Relaxed point defects in ZnBeSe2 (Pna21)

Each is one defect in a periodic cell, named by the atoms that it adds and removes. Nearby atoms may have rearranged, and its site needn't be the most stable one. Unless it was free, the lattice is the bulk crystal's, which may come from another functional.

Cl in place of one Se atom (Be16ClSe31Zn16, atomic moments summing to 0.5 μB), relaxed in r2SCAN+rVV10:
64
Lattice="-6.5593 -7.6203 6.2619 6.5593 -7.6203 6.2619 -6.5593 7.6203 6.2619" pbc="T T T"
Se 0.636 -2.824 2.446
Be -0.576 -1.112 3.076
Se -0.429 -0.823 5.305
Se -3.729 -2.951 5.361
Se -3.935 -6.567 5.596
Se 2.644 -6.549 5.597
Se -0.651 -4.867 5.587
Se -3.928 1.075 5.581
Be -6.08 -6.754 6.112
Zn -2.696 -0.926 6.233
Be 0.513 -6.655 6.28
Be 3.823 -4.777 6.322
Be -2.779 -4.748 6.252
Zn -5.976 -2.858 6.283
Zn 0.577 -2.851 6.252
Be -6.053 0.955 6.267
Be -2.78 2.864 6.3
Zn -5.976 4.724 6.261
Cl -6.238 -7.175 8.203
Se 0.462 -6.758 8.517
Se -2.818 -4.587 8.475
Se -6.108 0.86 8.51
Se -2.842 3.011 8.535
Se 3.934 -4.682 8.563
Se 0.588 -10.344 8.732
Se 3.878 -8.698 8.696
Se 0.703 -2.781 8.687
Se -5.876 -2.649 8.697
Se -2.608 -1.015 8.676
Se -2.755 -8.529 8.77
Be -0.487 -0.994 9.344
Be 2.722 -10.473 9.395
Be -3.787 -10.422 9.425
Be -0.576 -8.528 9.4
Zn 2.74 -6.625 9.396
Zn -0.569 -4.743 9.401
Be -3.769 -2.787 9.367
Be -7.066 -0.923 9.413
Zn -3.846 0.971 9.413
Zn -7.169 2.832 9.416
Zn -4.044 -6.408 9.491
Zn -6.75 -4.78 9.516
Se -0.451 -8.464 11.637
Se -10.269 -2.957 11.65
Se -3.745 -2.97 11.614
Se -0.482 -0.918 11.563
Se -3.703 -10.595 11.662
Se -7.01 -0.833 11.658
Se -0.659 -4.88 11.84
Se -0.615 -12.512 11.868
Se -3.929 -6.568 11.908
Se -7.217 -4.86 11.92
Be -6.059 -6.643 12.548
Be -2.783 -4.76 12.534
Zn -2.733 -0.964 12.517
Zn -2.695 -8.569 12.56
Zn -5.99 -2.862 12.557
Zn -9.262 -0.939 12.586
Se -6.115 -6.783 14.781
Se -2.866 -4.649 14.772
Se -2.624 -8.677 14.997
Be -3.704 -10.521 15.661
Zn -3.858 -6.687 15.677
Zn -7.141 -4.755 15.681
